Relaxed surfaces of Ru3Ge (P4/mmm)

Miller indices refer to the conventional cell with roughly a = 2.8 Å, c = 6.8 Å. A slab's termination, or an adsorbate's site, needn't be the most stable one. Unless it was free, the lattice is the bulk crystal's, which may come from another functional.

A (102) slab (4 Ge and 12 Ru atoms), relaxed in r2SCAN with the first 8 atoms held:
16
Lattice="2.8458 0 0 0 8.7926 0 0 0 21.1019" pbc="T T F"
Ru 1.423 0.965 9.379
Ru 0 3.266 9.466
Ge 0 7.662 9.466
Ru 1.423 5.567 9.554
Ru 1.423 7.915 11.548
Ru 0 1.424 11.636
Ge 0 5.82 11.636
Ru 1.423 3.725 11.723
Ge 0 0.736 7.065
Ru 1.423 2.833 7.339
Ru 0 5.063 7.497
Ru 1.423 7.373 7.469
Ru 1.423 6.11 13.633
Ru 0 8.42 13.605
Ru 1.423 1.857 13.763
Ge 0 3.954 14.037

A (102) slab (4 Ge and 12 Ru atoms), relaxed in r2SCAN with the first 8 atoms held:
16
Lattice="2.8458 0 0 0 8.7926 0 0 0 21.1019" pbc="T T F"
Ge 0 0.736 5.815
Ru 1.423 2.833 6.089
Ru 0 5.063 6.247
Ru 1.423 7.373 6.219
Ru 1.423 0.965 8.129
Ru 0 3.266 8.216
Ge 0 7.662 8.216
Ru 1.423 5.567 8.304
Ru 1.423 7.841 10.273
Ru 0 1.437 10.387
Ru 1.423 3.654 10.545
Ge 0 5.727 10.477
Ru 0 8.36 12.336
Ru 1.423 6.07 12.442
Ru 1.423 1.788 12.526
Ge 0 3.891 12.864

A (102) slab with F added as an adsorbate (1 F, 12 Ge and 36 Ru atoms), relaxed in r2SCAN with the first 24 atoms held:
49
Lattice="8.5375 0 0 0 8.7926 0 0 0 21.1019" pbc="T T F"
Ge 0 0.736 5.815
Ge 2.846 0.736 5.815
Ge 5.692 0.736 5.815
Ru 1.423 2.833 6.089
Ru 4.269 2.833 6.089
Ru 7.115 2.833 6.089
Ru 0 5.063 6.247
Ru 2.846 5.063 6.247
Ru 5.692 5.063 6.247
Ru 1.423 7.373 6.219
Ru 4.269 7.373 6.219
Ru 7.115 7.373 6.219
Ru 1.423 0.965 8.129
Ru 4.269 0.965 8.129
Ru 7.115 0.965 8.129
Ru 0 3.266 8.216
Ru 2.846 3.266 8.216
Ru 5.692 3.266 8.216
Ge 0 7.662 8.216
Ge 2.846 7.662 8.216
Ge 5.692 7.662 8.216
Ru 1.423 5.567 8.304
Ru 4.269 5.567 8.304
Ru 7.115 5.567 8.304
Ru 4.257 7.848 10.287
Ru 7.126 7.848 10.287
Ru 1.423 7.857 10.267
Ru 2.857 1.439 10.392
Ru 8.526 1.439 10.392
Ru 5.692 1.463 10.367
Ru 4.267 3.665 10.543
Ru 7.117 3.665 10.543
Ge 0.005 5.735 10.472
Ge 2.841 5.735 10.472
Ge 5.692 5.731 10.471
Ru 1.423 3.644 10.558
Ru 2.878 8.374 12.338
Ru 5.692 8.383 12.335
Ru 8.505 8.374 12.338
Ru 1.423 6.041 12.431
Ru 4.276 6.071 12.434
Ru 7.108 6.071 12.434
Ru 1.423 1.807 12.54
Ru 4.315 1.82 12.527
Ru 7.069 1.82 12.527
Ge 2.85 3.903 12.839
Ge 8.534 3.903 12.839
Ge 5.692 3.923 12.917
F 1.423 0.298 14.038

A (102) slab with F added as an adsorbate (1 F, 12 Ge and 36 Ru atoms), relaxed in r2SCAN with the first 24 atoms held:
49
Lattice="8.5375 0 0 0 8.7926 0 0 0 21.1019" pbc="T T F"
Ge 0 0.736 5.815
Ge 2.846 0.736 5.815
Ge 5.692 0.736 5.815
Ru 1.423 2.833 6.089
Ru 4.269 2.833 6.089
Ru 7.115 2.833 6.089
Ru 0 5.063 6.247
Ru 2.846 5.063 6.247
Ru 5.692 5.063 6.247
Ru 1.423 7.373 6.219
Ru 4.269 7.373 6.219
Ru 7.115 7.373 6.219
Ru 1.423 0.965 8.129
Ru 4.269 0.965 8.129
Ru 7.115 0.965 8.129
Ru 0 3.266 8.216
Ru 2.846 3.266 8.216
Ru 5.692 3.266 8.216
Ge 0 7.662 8.216
Ge 2.846 7.662 8.216
Ge 5.692 7.662 8.216
Ru 1.423 5.567 8.304
Ru 4.269 5.567 8.304
Ru 7.115 5.567 8.304
Ru 1.423 7.844 10.267
Ru 4.263 7.85 10.272
Ru 7.12 7.85 10.272
Ru 2.864 1.426 10.392
Ru 8.519 1.426 10.392
Ru 5.692 1.461 10.355
Ge 5.692 5.722 10.446
Ru 1.423 3.661 10.54
Ru 4.266 3.661 10.542
Ru 7.117 3.661 10.542
Ge 0.013 5.739 10.495
Ge 2.833 5.739 10.495
Ru 5.692 8.369 12.337
Ru 4.309 6.063 12.417
Ru 7.074 6.063 12.417
Ru 2.92 8.381 12.371
Ru 8.463 8.381 12.371
Ru 1.423 1.818 12.511
Ru 4.271 1.786 12.513
Ru 7.112 1.786 12.513
Ru 1.423 5.907 12.496
Ge 2.876 3.882 12.859
Ge 5.692 3.892 12.887
Ge 8.507 3.882 12.859
F 1.423 7.609 13.868

A (102) slab with F added as an adsorbate (1 F, 12 Ge and 36 Ru atoms), relaxed in r2SCAN with the first 24 atoms held:
49
Lattice="8.5375 0 0 0 8.7926 0 0 0 21.1019" pbc="T T F"
Ge 0 0.736 5.815
Ge 2.846 0.736 5.815
Ge 5.692 0.736 5.815
Ru 1.423 2.833 6.089
Ru 4.269 2.833 6.089
Ru 7.115 2.833 6.089
Ru 0 5.063 6.247
Ru 2.846 5.063 6.247
Ru 5.692 5.063 6.247
Ru 1.423 7.373 6.219
Ru 4.269 7.373 6.219
Ru 7.115 7.373 6.219
Ru 1.423 0.965 8.129
Ru 4.269 0.965 8.129
Ru 7.115 0.965 8.129
Ru 0 3.266 8.216
Ru 2.846 3.266 8.216
Ru 5.692 3.266 8.216
Ge 0 7.662 8.216
Ge 2.846 7.662 8.216
Ge 5.692 7.662 8.216
Ru 1.423 5.567 8.304
Ru 4.269 5.567 8.304
Ru 7.115 5.567 8.304
Ru 1.416 7.832 10.273
Ru 7.121 7.832 10.273
Ru 4.269 7.85 10.281
Ru 2.851 1.434 10.388
Ru 5.686 1.434 10.388
Ru 0 1.452 10.379
Ru 1.442 3.64 10.472
Ru 7.096 3.64 10.472
Ru 4.269 3.661 10.53
Ge 0 5.696 10.518
Ge 2.841 5.735 10.489
Ge 5.696 5.735 10.489
Ru 0 8.382 12.331
Ru 2.817 8.385 12.338
Ru 5.721 8.385 12.338
Ru 4.269 6.099 12.443
Ru 1.387 1.845 12.518
Ru 4.269 1.807 12.523
Ru 7.15 1.845 12.518
Ru 1.425 6.058 12.462
Ru 7.113 6.058 12.462
Ge 2.828 3.911 12.856
Ge 5.709 3.911 12.856
Ge 0 3.935 13.339
F 0 3.984 15.105

A (102) slab (12 Ge and 36 Ru atoms), relaxed in r2SCAN with the first 24 atoms held:
48
Lattice="8.5375 0 0 0 8.7926 0 0 0 21.1019" pbc="T T F"
Ge 0 0.736 5.815
Ge 2.846 0.736 5.815
Ge 5.692 0.736 5.815
Ru 1.423 2.833 6.089
Ru 4.269 2.833 6.089
Ru 7.115 2.833 6.089
Ru 0 5.063 6.247
Ru 2.846 5.063 6.247
Ru 5.692 5.063 6.247
Ru 1.423 7.373 6.219
Ru 4.269 7.373 6.219
Ru 7.115 7.373 6.219
Ru 1.423 0.965 8.129
Ru 4.269 0.965 8.129
Ru 7.115 0.965 8.129
Ru 0 3.266 8.216
Ru 2.846 3.266 8.216
Ru 5.692 3.266 8.216
Ge 0 7.662 8.216
Ge 2.846 7.662 8.216
Ge 5.692 7.662 8.216
Ru 1.423 5.567 8.304
Ru 4.269 5.567 8.304
Ru 7.115 5.567 8.304
Ru 1.423 7.84 10.27
Ru 4.269 7.842 10.27
Ru 7.115 7.842 10.27
Ru 0.001 1.447 10.381
Ru 2.845 1.447 10.381
Ru 5.692 1.448 10.38
Ru 1.423 3.659 10.549
Ru 4.269 3.659 10.548
Ru 7.115 3.659 10.548
Ge -0.001 5.731 10.48
Ge 2.846 5.731 10.48
Ge 5.692 5.731 10.478
Ru 0.003 8.358 12.333
Ru 2.843 8.358 12.333
Ru 5.692 8.36 12.332
Ru 1.423 6.068 12.445
Ru 4.27 6.067 12.445
Ru 7.113 6.067 12.445
Ru 1.423 1.788 12.523
Ru 4.267 1.786 12.522
Ru 7.116 1.786 12.522
Ge -0.001 3.89 12.875
Ge 2.847 3.89 12.875
Ge 5.692 3.888 12.873
